Relaxed crystal structures

AgAu(OH)2 (Pnnm), relaxed in r2SCAN+rVV10:
{"group": "Pnnm", "cell": {"a": 4.794, "b": 8.181, "c": 3.358}, "sites": [["Ag", "2a", 0, 0, 0], ["Au", "2c", 0, 0.5, 0], ["O", "4g", 0.1175, 0.2627, 0], ["H", "4g", 0.32, 0.2591, 0]]}

AgAu(OH)2 (Pca21), relaxed in r2SCAN+rVV10:
{"group": "Pca2_1", "cell": {"a": 5.998, "b": 5.858, "c": 7.919}, "sites": [["Au", "4a", 0.3263, -0.0106, 0], ["Ag", "4a", 0.0036, 0.2889, 0.2542], ["O", "4a", 0.3277, 0.3031, 0.1162], ["O", "4a", 0.6707, 0.3201, 0.3788], ["H", "4a", 0.4453, 0.2936, 0.2017], ["H", "4a", 0.6816, 0.4375, 0.4668]]}

AgAuO·H2O (P1), relaxed in r2SCAN+rVV10:
{"group": "P1", "cell": {"a": 3.393, "b": 3.048, "c": 74.75, "alpha": 88.83, "beta": 88.89, "gamma": 89.98}, "sites": [["Ag", "1a", 0, 0, 0], ["Au", "1a", 0.4906, 0.489, 0.0219], ["Ag", "1a", -0.0189, -0.0222, 0.0441], ["Au", "1a", 0.4716, 0.4667, 0.0664], ["Ag", "1a", -0.0379, -0.0445, 0.0887], ["Au", "1a", 0.4525, 0.4443, 0.111], ["Ag", "1a", -0.057, -0.0669, 0.1333], ["Au", "1a", 0.4335, 0.422, 0.1555], ["Ag", "1a", -0.076, -0.0892, 0.1778], ["Au", "1a", 0.4145, 0.3996, 0.2001], ["Ag", "1a", -0.095, -0.1116, 0.2224], ["Au", "1a", 0.3956, 0.3773, 0.2445], ["Ag", "1a", -0.1131, -0.1338, 0.2667], ["Au", "1a", 0.4578, 0.347, 0.3052], ["Au", "1a", 0.787, 0.3102, 0.3814], ["Au", "1a", 0.1456, 0.2741, 0.4573], ["Au", "1a", 0.5038, 0.2376, 0.5333], ["Au", "1a", 0.8535, 0.2006, 0.6093], ["Au", "1a", 1.1028, 0.1582, 0.6853], ["Ag", "1a", 0.1082, -0.1715, 0.3435], ["Ag", "1a", 0.4663, -0.2079, 0.4194], ["Ag", "1a", 0.8251, -0.2442, 0.4953], ["Ag", "1a", 1.182, -0.2809, 0.5713], ["Ag", "1a", 0.5164, -0.3199, 0.6472], ["O", "1a", 0.3739, -0.1443, 0.288], ["O", "1a", 0.5573, -0.1616, 0.3223], ["O", "1a", 0.6586, -0.1814, 0.3648], ["O", "1a", 0.9152, -0.1982, 0.3981], ["O", "1a", 1.0176, -0.2175, 0.4407], ["O", "1a", 0.2736, -0.2343, 0.474], ["O", "1a", 0.3764, -0.2539, 0.5166], ["O", "1a", 0.631, -0.2708, 0.5499], ["O", "1a", 0.7331, -0.291, 0.5925], ["O", "1a", 0.9719, -0.3079, 0.6261], ["O", "1a", 1.0575, -0.3325, 0.6677], ["O", "1a", 1.1341, -0.3499, 0.7026], ["O", "1a", 0.617, 0.1385, 0.7261], ["O", "1a", 1.1073, -0.3732, 0.7485], ["O", "1a", 0.5977, 0.1154, 0.7711], ["O", "1a", 1.088, -0.396, 0.7937], ["O", "1a", 0.5784, 0.0926, 0.8163], ["O", "1a", 1.0687, -0.4187, 0.8388], ["O", "1a", 0.5591, 0.0699, 0.8614], ["O", "1a", 1.0494, -0.4415, 0.884], ["O", "1a", 0.5398, 0.0471, 0.9066], ["O", "1a", 1.0301, -0.4642, 0.9291], ["O", "1a", 0.5205, 0.0245, 0.9517], ["O", "1a", 1.0108, -0.4867, 0.9741], ["H", "1a", 0.4743, 0.9505, 0.7179], ["H", "1a", -0.2315, 0.3378, 0.7181], ["H", "1a", 0.9469, 0.8093, 0.7405], ["H", "1a", 0.275, 0.4532, 0.7405], ["H", "1a", 0.4334, 0.9455, 0.7631], ["H", "1a", -0.2313, 0.2934, 0.7631], ["H", "1a", 0.9229, 0.7811, 0.7857], ["H", "1a", 0.26, 0.435, 0.7857], ["H", "1a", 0.4131, 0.9239, 0.8082], ["H", "1a", -0.2495, 0.2694, 0.8083], ["H", "1a", 0.9034, 0.7581, 0.8308], ["H", "1a", 0.2409, 0.4125, 0.8308], ["H", "1a", 0.3938, 0.9012, 0.8534], ["H", "1a", -0.2688, 0.2466, 0.8534], ["H", "1a", 0.884, 0.7352, 0.876], ["H", "1a", 0.2217, 0.3898, 0.876], ["H", "1a", 0.3742, 0.8788, 0.8986], ["H", "1a", -0.2878, 0.2236, 0.8986], ["H", "1a", 0.8637, 0.7113, 0.9211], ["H", "1a", 0.2034, 0.3683, 0.9211], ["H", "1a", 0.3508, 0.8613, 0.9437], ["H", "1a", -0.303, 0.1956, 0.9437], ["H", "1a", 0.8259, 0.6694, 0.9662], ["H", "1a", 0.2024, 0.3652, 0.9662]]}

AgAu(OH)2 (P1), relaxed in r2SCAN+rVV10:
{"group": "P1", "cell": {"a": 3.906, "b": 4.172, "c": 53.848, "alpha": 88.07, "beta": 88.49, "gamma": 86.57}, "sites": [["Ag", "1a", 0, 0, 0.1146], ["Ag", "1a", -0.0004, 0.0652, 0.2299], ["Ag", "1a", 0.0179, 0.1125, 0.3453], ["Ag", "1a", 0.0376, 0.1592, 0.4607], ["Ag", "1a", 0.059, 0.2092, 0.5761], ["Ag", "1a", 0.0073, 0.2765, 0.6909], ["Au", "1a", 0.5095, -0.0378, 0.0566], ["Au", "1a", 0.4895, 0.0396, 0.1722], ["Au", "1a", 0.508, 0.0892, 0.2876], ["Au", "1a", 0.5272, 0.1355, 0.403], ["Au", "1a", 0.5481, 0.1832, 0.5184], ["Au", "1a", 0.5721, 0.2391, 0.6339], ["Ag", "1a", 0.4205, 0.365, 0.7517], ["Ag", "1a", 0.9264, 0.8576, 0.7578], ["Au", "1a", 0.9028, 0.3495, 0.7933], ["Au", "1a", 0.4033, 0.8489, 0.7943], ["Ag", "1a", 0.3882, 0.3353, 0.8328], ["Au", "1a", 0.8873, 0.8356, 0.833], ["Au", "1a", 0.875, 0.3212, 0.872], ["Au", "1a", 0.3743, 0.8203, 0.8719], ["Ag", "1a", 0.3622, 0.3041, 0.9107], ["Ag", "1a", 0.8617, 0.8049, 0.9106], ["Au", "1a", 0.8492, 0.289, 0.9497], ["Au", "1a", 0.3492, 0.7866, 0.9498], ["Ag", "1a", 0.3366, 0.2702, 0.9871], ["Ag", "1a", 0.8421, 0.7788, 0.9887], ["O", "1a", 0.3142, 0.2456, 0.0292], ["O", "1a", 0.7689, 0.6877, 0.0316], ["O", "1a", 0.2434, 0.2373, 0.0812], ["O", "1a", 0.6991, 0.6866, 0.0847], ["O", "1a", 0.3129, 0.316, 0.1438], ["O", "1a", 0.764, 0.7637, 0.1483], ["O", "1a", 0.2143, 0.3149, 0.196], ["O", "1a", 0.6654, 0.764, 0.2006], ["O", "1a", 0.3336, 0.3663, 0.2592], ["O", "1a", 0.7845, 0.8147, 0.2637], ["O", "1a", 0.2314, 0.3632, 0.3114], ["O", "1a", 0.6822, 0.8123, 0.316], ["O", "1a", 0.3528, 0.4127, 0.3746], ["O", "1a", 0.8038, 0.8611, 0.3791], ["O", "1a", 0.2507, 0.4096, 0.4268], ["O", "1a", 0.7014, 0.8587, 0.4314], ["O", "1a", 0.373, 0.4597, 0.49], ["O", "1a", 0.8239, 0.908, 0.4946], ["O", "1a", 0.2725, 0.4581, 0.5422], ["O", "1a", 0.7231, 0.9071, 0.5468], ["O", "1a", 0.3923, 0.511, 0.6054], ["O", "1a", 0.8462, 0.9601, 0.6101], ["O", "1a", 0.2933, 0.5114, 0.6577], ["O", "1a", 0.7569, 0.969, 0.6625], ["O", "1a", 0.2611, 0.6035, 0.7148], ["O", "1a", 0.72, 1.0412, 0.722], ["H", "1a", 0.1185, 0.3834, 0.0353], ["H", "1a", 0.6037, 0.5184, 0.0297], ["H", "1a", 0.8899, 0.5463, 0.0782], ["H", "1a", 0.4086, 0.3946, 0.086], ["H", "1a", 0.123, 0.4562, 0.1503], ["H", "1a", 0.6011, 0.6042, 0.1435], ["H", "1a", 0.8542, 0.6221, 0.194], ["H", "1a", 0.3771, 0.4742, 0.2009], ["H", "1a", 0.1449, 0.5082, 0.2657], ["H", "1a", 0.622, 0.6549, 0.2588], ["H", "1a", 0.871, 0.6704, 0.3094], ["H", "1a", 0.3938, 0.523, 0.3163], ["H", "1a", 0.1642, 0.5547, 0.3811], ["H", "1a", 0.6413, 0.7012, 0.3743], ["H", "1a", 0.8902, 0.7167, 0.4249], ["H", "1a", 0.4131, 0.5694, 0.4317], ["H", "1a", 0.1844, 0.6017, 0.4965], ["H", "1a", 0.6612, 0.7484, 0.4897], ["H", "1a", 0.912, 0.7653, 0.5403], ["H", "1a", 0.4352, 0.6177, 0.5471], ["H", "1a", 0.2042, 0.6537, 0.612], ["H", "1a", 0.6821, 0.8022, 0.6052], ["H", "1a", 0.945, 0.8263, 0.6559], ["H", "1a", 0.4536, 0.6613, 0.6641], ["H", "1a", 0.0656, 0.7612, 0.7161], ["H", "1a", 0.5543, 0.8863, 0.7167]]}

AgAu(OH)2 (C2), relaxed in r2SCAN+rVV10:
{"group": "C2", "cell": {"a": 6.166, "b": 5.549, "c": 4.158, "beta": 96.06}, "sites": [["Ag", "2a", 0, 0, 0], ["Au", "2a", 0, 0.4984, 0], ["O", "4c", 0.2471, 0.0014, 0.6462], ["H", "4c", 0.2486, 0.8411, 0.549]]}

AgAuO·H2O (P1), relaxed in r2SCAN+rVV10:
{"group": "P1", "cell": {"a": 3.354, "b": 3.05, "c": 75.174, "alpha": 90.74, "beta": 90.08, "gamma": 90.12}, "sites": [["Ag", "1a", 0, 0, 0], ["Au", "1a", 0.5015, 0.5071, 0.0223], ["Ag", "1a", 0.0022, 0.0142, 0.0445], ["Au", "1a", 0.503, 0.5213, 0.067], ["Ag", "1a", 0.0037, 0.0284, 0.0895], ["Au", "1a", 0.5044, 0.5356, 0.1119], ["Ag", "1a", 0.0051, 0.0427, 0.1343], ["Au", "1a", 0.5058, 0.5498, 0.1567], ["Ag", "1a", 0.0065, 0.0569, 0.1791], ["Au", "1a", 0.5072, 0.564, 0.2016], ["Ag", "1a", 0.0079, 0.0712, 0.2241], ["Au", "1a", 0.5086, 0.5782, 0.2463], ["Ag", "1a", 0.0101, 0.0853, 0.2686], ["Au", "1a", 0.598, 0.5975, 0.3071], ["Au", "1a", 0.959, 0.6184, 0.3835], ["Au", "1a", 0.2511, 0.6368, 0.4596], ["Au", "1a", 0.6818, 0.4459, 0.8088], ["Au", "1a", 0.0495, 0.4658, 0.8851], ["Au", "1a", 0.4132, 0.4875, 0.9615], ["Ag", "1a", 0.2674, 0.1081, 0.3454], ["Ag", "1a", 0.643, 0.1277, 0.4215], ["Ag", "1a", 1.0057, 1.0339, 0.7712], ["Ag", "1a", 0.3604, -0.0445, 0.8472], ["Ag", "1a", 0.7452, -0.0233, 0.9232], ["O", "1a", 0.5073, 0.0919, 0.29], ["O", "1a", 0.7043, 0.1031, 0.3241], ["O", "1a", 0.8302, 0.1129, 0.3668], ["O", "1a", 0.086, 0.124, 0.4002], ["O", "1a", 0.1963, 0.1314, 0.4421], ["O", "1a", 0.2909, 0.1428, 0.4768], ["O", "1a", 0.5668, -0.0599, 0.7917], ["O", "1a", 0.7987, -0.0486, 0.8256], ["O", "1a", 0.9179, -0.0398, 0.8684], ["O", "1a", 0.1825, -0.0287, 0.9017], ["O", "1a", 0.3077, -0.0182, 0.9445], ["O", "1a", 0.503, -0.0069, 0.9786], ["O", "1a", 0.785, 0.6505, 0.5001], ["O", "1a", 0.2858, 0.1574, 0.5225], ["O", "1a", 0.7865, 0.6644, 0.5449], ["O", "1a", 0.2873, 0.1715, 0.5674], ["O", "1a", 0.788, 0.6786, 0.5899], ["O", "1a", 0.2887, 0.1857, 0.6123], ["O", "1a", 0.7894, 0.6928, 0.6348], ["O", "1a", 0.2901, 0.2, 0.6572], ["O", "1a", 0.7907, 0.707, 0.6797], ["O", "1a", 0.2912, 0.2142, 0.7022], ["O", "1a", 0.7937, 0.7233, 0.7246], ["O", "1a", 0.2902, 0.2579, 0.7468], ["H", "1a", 0.9341, 0.8439, 0.4922], ["H", "1a", 0.6373, 0.455, 0.492], ["H", "1a", 0.4508, 0.9767, 0.5145], ["H", "1a", 0.1207, 0.3336, 0.5145], ["H", "1a", 0.9553, 0.8367, 0.5369], ["H", "1a", 0.6171, 0.487, 0.5369], ["H", "1a", 0.4566, 0.9954, 0.5594], ["H", "1a", 0.1174, 0.3425, 0.5594], ["H", "1a", 0.9578, 0.8497, 0.5819], ["H", "1a", 0.6177, 0.5024, 0.5819], ["H", "1a", 0.4583, 1.01, 0.6043], ["H", "1a", 0.1186, 0.3565, 0.6043], ["H", "1a", 0.9593, 0.8639, 0.6268], ["H", "1a", 0.619, 0.5167, 0.6268], ["H", "1a", 0.4596, 1.0242, 0.6493], ["H", "1a", 0.12, 0.3707, 0.6493], ["H", "1a", 0.9606, 0.8781, 0.6717], ["H", "1a", 0.6203, 0.5309, 0.6717], ["H", "1a", 0.4612, 1.0385, 0.6942], ["H", "1a", 0.1213, 0.3848, 0.6942], ["H", "1a", 0.9625, 0.8916, 0.7165], ["H", "1a", 0.6215, 0.5453, 0.7168], ["H", "1a", 0.4505, 1.0499, 0.7398], ["H", "1a", 0.1044, 0.4019, 0.7385]]}

AgAuO·H2O (P1), no spin, relaxed in r2SCAN+rVV10:
{"group": "P1", "cell": {"a": 3.325, "b": 3.044, "c": 37.988, "alpha": 91.49, "beta": 91.07, "gamma": 90.24}, "sites": [["Ag", "1a", 0, 0, 0], ["Au", "1a", 0.5101, 0.5147, 0.0446], ["Ag", "1a", 0.0197, 0.0292, 0.0891], ["Au", "1a", 0.5293, 0.5438, 0.1341], ["Ag", "1a", 0.0388, 0.0585, 0.1791], ["Au", "1a", 0.5483, 0.573, 0.2236], ["Ag", "1a", 0.0587, 0.0876, 0.2682], ["Au", "1a", 0.6524, 0.6129, 0.345], ["Ag", "1a", 0.3193, 0.1319, 0.4213], ["Au", "1a", 0.9422, 0.65, 0.4973], ["Ag", "1a", 0.7627, 0.0548, 0.8471], ["Au", "1a", 0.4224, 0.475, 0.9226], ["O", "1a", 0.5651, 0.1015, 0.3108], ["O", "1a", 0.7536, 0.1243, 0.379], ["O", "1a", 0.8816, 0.1387, 0.4626], ["O", "1a", 0.9876, 0.1617, 0.5314], ["O", "1a", 0.3358, 0.9635, 0.888], ["O", "1a", 0.4943, 0.9863, 0.9569], ["O", "1a", 0.4911, 0.678, 0.5776], ["O", "1a", 1.0005, 0.1921, 0.6218], ["O", "1a", 0.5098, 0.7064, 0.6662], ["O", "1a", 1.019, 0.2209, 0.7106], ["O", "1a", 0.53, 0.7373, 0.7551], ["O", "1a", 1.0354, 0.2779, 0.799], ["H", "1a", 0.6383, 0.8694, 0.5618], ["H", "1a", 0.3389, 0.479, 0.5614], ["H", "1a", 0.1633, 1.0083, 0.6059], ["H", "1a", 0.8312, 0.3662, 0.6059], ["H", "1a", 0.6768, 0.877, 0.6504], ["H", "1a", 0.336, 0.5256, 0.6504], ["H", "1a", 0.1865, 1.0417, 0.6948], ["H", "1a", 0.8451, 0.3897, 0.6948], ["H", "1a", 0.6972, 0.904, 0.7389], ["H", "1a", 0.3537, 0.5559, 0.7395], ["H", "1a", 0.1943, 1.0687, 0.7849], ["H", "1a", 0.8451, 0.4213, 0.7826]]}

AgAu(OH)2 (P1), relaxed in r2SCAN+rVV10:
{"group": "P1", "cell": {"a": 3.667, "b": 5.617, "c": 40.391, "alpha": 90.32, "beta": 89.61, "gamma": 89.88}, "sites": [["Ag", "1a", 0.75, 0.07, 0], ["Ag", "1a", 0.7826, 0.5713, -0.0009], ["Au", "1a", 0.2619, 0.3203, 0.041], ["Au", "1a", 0.261, 0.8188, 0.0408], ["Ag", "1a", 0.7575, 0.0712, 0.0813], ["Ag", "1a", 0.7587, 0.5715, 0.0813], ["Au", "1a", 0.2549, 0.3233, 0.1224], ["Au", "1a", 0.2553, 0.8232, 0.1223], ["Ag", "1a", 0.7521, 0.0751, 0.1634], ["Ag", "1a", 0.7519, 0.575, 0.1634], ["Au", "1a", 0.2501, 0.3269, 0.2038], ["Au", "1a", 0.2478, 0.8268, 0.2038], ["Ag", "1a", 0.7489, 0.0788, 0.2449], ["Ag", "1a", 0.7429, 0.5788, 0.2449], ["Au", "1a", -0.0005, 0.3239, 0.3109], ["Au", "1a", 0.4823, 0.8239, 0.3109], ["Ag", "1a", 0.0011, 0.7203, 0.3783], ["Ag", "1a", 0.4715, 0.2203, 0.3783], ["Au", "1a", -0.0186, 0.0867, 0.447], ["Au", "1a", 0.4814, 0.5869, 0.447], ["Ag", "1a", -0.018, 0.4518, 0.5148], ["Ag", "1a", 0.4759, 0.9575, 0.5147], ["Au", "1a", -0.0202, 0.8168, 0.583], ["Au", "1a", 0.4813, 0.3249, 0.5828], ["O", "1a", 0.2546, 0.0778, 0.2831], ["O", "1a", 0.2314, 0.5778, 0.2832], ["O", "1a", 0.7136, 0.5643, 0.338], ["O", "1a", 0.7642, 0.0642, 0.3378], ["O", "1a", 0.2844, 0.8574, 0.4201], ["O", "1a", 0.1826, 0.3575, 0.4202], ["O", "1a", 0.6802, 0.3166, 0.4739], ["O", "1a", 0.7782, 0.8166, 0.4739], ["O", "1a", 0.2794, 0.5908, 0.556], ["O", "1a", 0.1829, 0.0901, 0.5565], ["O", "1a", 0.6724, 0.0486, 0.6097], ["O", "1a", 0.7749, 0.5518, 0.6091], ["O", "1a", -0.0529, 0.2119, 0.6646], ["O", "1a", 0.457, 0.572, 0.6666], ["O", "1a", 0.7476, 0.8821, 0.7087], ["O", "1a", 0.5262, 0.212, 0.7527], ["O", "1a", 0.0253, 0.5677, 0.7524], ["O", "1a", 0.2604, 0.8968, 0.7965], ["O", "1a", -0.0033, 0.2186, 0.8399], ["O", "1a", 0.4989, 0.559, 0.837], ["O", "1a", -0.1109, 0.0852, 0.9028], ["O", "1a", 0.3974, 0.7325, 0.8979], ["O", "1a", 0.203, 0.059, 0.9621], ["O", "1a", 0.366, 0.5104, 0.9558], ["H", "1a", 0.8088, 0.1107, 0.6296], ["H", "1a", 0.9191, 0.0863, 0.6814], ["H", "1a", 0.7521, 0.3295, 0.6692], ["H", "1a", 0.2492, 0.4641, 0.6652], ["H", "1a", 0.5462, 0.5963, 0.6435], ["H", "1a", 0.598, 0.78, 0.6942], ["H", "1a", 0.8831, 0.7685, 0.7224], ["H", "1a", 0.5947, 0.1003, 0.7347], ["H", "1a", 0.7288, 0.3243, 0.7553], ["H", "1a", 0.0938, 0.6792, 0.7702], ["H", "1a", 0.2289, 0.4555, 0.7496], ["H", "1a", 0.3913, 0.0098, 0.7822], ["H", "1a", 0.1248, 0.0002, 0.8121], ["H", "1a", -0.0303, 0.1787, 0.8635], ["H", "1a", 0.8014, 0.3349, 0.8356], ["H", "1a", 0.4427, 0.6839, 0.8206], ["H", "1a", 0.2984, 0.4413, 0.8364], ["H", "1a", -0.0153, 0.0997, 0.9257], ["H", "1a", 0.688, 0.97, 0.9036], ["H", "1a", 0.442, 0.6651, 0.8755], ["H", "1a", 0.1875, 0.8407, 0.8961], ["H", "1a", 0.3927, 0.5674, 0.9328], ["H", "1a", 0.3303, 0.3354, 0.9548], ["H", "1a", 0.2646, 0.8948, 0.9575]]}

AgAu(OH)2 (P1), relaxed in r2SCAN+rVV10:
{"group": "P1", "cell": {"a": 3.659, "b": 5.65, "c": 36.804, "alpha": 92.19, "beta": 87.11, "gamma": 89.99}, "sites": [["Ag", "1a", 0.76, 0.07, 0], ["Ag", "1a", 0.7682, 0.5713, 0.001], ["Au", "1a", 0.2407, 0.3307, 0.0454], ["Au", "1a", 0.2427, 0.8325, 0.0461], ["Ag", "1a", 0.7193, 0.0932, 0.0899], ["Ag", "1a", 0.7196, 0.5921, 0.0898], ["Au", "1a", 0.1968, 0.3539, 0.1345], ["Ag", "1a", 0.1968, 0.8536, 0.1345], ["Ag", "1a", 0.6743, 0.1153, 0.1792], ["Ag", "1a", 0.6742, 0.6144, 0.1792], ["Au", "1a", 0.153, 0.3759, 0.2236], ["Au", "1a", 0.151, 0.8757, 0.223], ["Ag", "1a", 0.6324, 0.1367, 0.2685], ["Ag", "1a", 0.6261, 0.6377, 0.2686], ["Au", "1a", 0.8509, 0.3969, 0.3409], ["Au", "1a", 0.3342, 0.8971, 0.341], ["Ag", "1a", 0.8208, 0.8034, 0.4152], ["Ag", "1a", 0.2932, 0.3087, 0.4151], ["Au", "1a", 0.7746, 0.1855, 0.4903], ["Au", "1a", 0.2771, 0.6937, 0.4901], ["Au", "1a", 0.0568, 0.7881, 0.928], ["Au", "1a", 0.5421, 0.2968, 0.9282], ["O", "1a", 0.1196, 0.1443, 0.3105], ["O", "1a", 0.0964, 0.6446, 0.3105], ["O", "1a", 0.5521, 0.6437, 0.3704], ["O", "1a", 0.6031, 0.1438, 0.3705], ["O", "1a", 0.0888, 0.9535, 0.4608], ["O", "1a", 0.9897, 0.4528, 0.4613], ["O", "1a", 0.4544, 0.4235, 0.5194], ["O", "1a", 0.5578, 0.9269, 0.5189], ["O", "1a", 0.7018, 0.597, 0.5797], ["O", "1a", 0.2128, 0.9566, 0.5825], ["O", "1a", 0.4898, 0.279, 0.6281], ["O", "1a", 0.2505, 0.6216, 0.6765], ["O", "1a", 0.7505, 0.9767, 0.6757], ["O", "1a", 0.9425, 0.319, 0.7242], ["O", "1a", 0.6326, 0.6531, 0.7689], ["O", "1a", 0.1347, 0.9923, 0.7705], ["O", "1a", 0.5244, 0.5353, 0.8378], ["O", "1a", 0.0256, 0.1818, 0.8381], ["O", "1a", 0.7696, 0.017, 0.899], ["O", "1a", 0.8398, 0.5245, 0.8994], ["O", "1a", 0.3007, 0.5574, 0.9583], ["O", "1a", 0.269, 0.0557, 0.958], ["H", "1a", 0.5803, 0.4892, 0.5415], ["H", "1a", 0.6674, 0.4756, 0.5982], ["H", "1a", 0.5053, 0.7151, 0.585], ["H", "1a", 0.0043, 0.8497, 0.5808], ["H", "1a", 0.3117, 0.9768, 0.557], ["H", "1a", 0.3433, 0.1735, 0.6127], ["H", "1a", 0.6212, 0.1697, 0.6431], ["H", "1a", 0.3272, 0.5051, 0.657], ["H", "1a", 0.4533, 0.7333, 0.6793], ["H", "1a", 0.8069, 0.0931, 0.6953], ["H", "1a", 0.9566, 0.8652, 0.6729], ["H", "1a", 0.0915, 0.426, 0.7091], ["H", "1a", 0.788, 0.4283, 0.7399], ["H", "1a", 0.5982, 0.6138, 0.7948], ["H", "1a", 0.4376, 0.7688, 0.7653], ["H", "1a", 0.0941, 0.1158, 0.7528], ["H", "1a", 0.9338, 0.8757, 0.7684], ["H", "1a", 0.6218, 0.5743, 0.862], ["H", "1a", 0.3213, 0.4245, 0.8419], ["H", "1a", 0.0739, 0.0982, 0.8141], ["H", "1a", 0.8275, 0.2957, 0.8345], ["H", "1a", 0.9025, 0.0698, 0.876]]}

AgAu(OH)2 (C2), relaxed in r2SCAN+rVV10:
{"group": "C2", "cell": {"a": 8.252, "b": 2.9, "c": 5.902, "beta": 94.26}, "sites": [["Ag", "2a", 0, 0, 0], ["Au", "2b", 0, 0.0502, 0.5], ["O", "4c", 0.1812, 0.0548, 0.7582], ["H", "4c", 0.2298, 0.7495, 0.7499]]}

AgAu(OH)2 (P-1), relaxed in r2SCAN+rVV10:
{"group": "P-1", "cell": {"a": 7.073, "b": 6.942, "c": 2.924, "alpha": 78.9, "beta": 80.98, "gamma": 82.7}, "sites": [["Au", "2i", 0.3066, 0.9953, 0.3304], ["Ag", "2i", 0.9718, 0.3124, 0.3818], ["O", "2i", 0.2772, 0.299, 0.2169], ["O", "2i", 0.667, 0.3084, 0.5459], ["H", "2i", 0.3259, 0.3333, 0.4817], ["H", "2i", 0.6252, 0.3459, 0.8529]]}

AgAuO·H2O (P21), relaxed in r2SCAN+rVV10:
{"group": "P2_1", "cell": {"a": 3.498, "b": 6.095, "c": 26.196, "beta": 93.65}, "sites": [["Ag", "2a", 0.0134, -0.0115, 0.0213], ["Ag", "2a", 0.0733, 0.4878, 0.1498], ["Ag", "2a", 0.1042, 0, 0.1922], ["Ag", "2a", 0.1608, 0.5017, 0.3217], ["Au", "2a", 0.3618, 0.2499, 0.7426], ["Au", "2a", 0.3647, 0.7512, 0.7443], ["Au", "2a", 0.4559, 0.2386, 0.9145], ["Au", "2a", 0.4558, 0.7387, 0.9144], ["O", "2a", 0.0572, 0.4294, 0.5566], ["O", "2a", 0.2031, 0.1362, 0.3685], ["O", "2a", 0.3205, 0.073, 0.613], ["O", "2a", 0.3223, 0.502, 0.6938], ["O", "2a", 0.3776, 0.7945, 0.5275], ["O", "2a", 0.4009, 0.0035, 0.7937], ["O", "2a", 0.4243, 0.4883, 0.8641], ["O", "2a", 0.4863, -0.0116, 0.9648], ["H", "2a", 0.0132, 0.5788, 0.6561], ["H", "2a", 0.0841, 1.0025, 0.4152], ["H", "2a", 0.1341, 0.8749, 0.4693], ["H", "2a", 0.2485, 0.2078, 0.5942], ["H", "2a", 0.2922, 0.6459, 0.538], ["H", "2a", 0.3487, 0.2862, 0.4746], ["H", "2a", 0.3375, 0.9607, 0.5866], ["H", "2a", 0.4157, 0.0735, 0.3486]]}
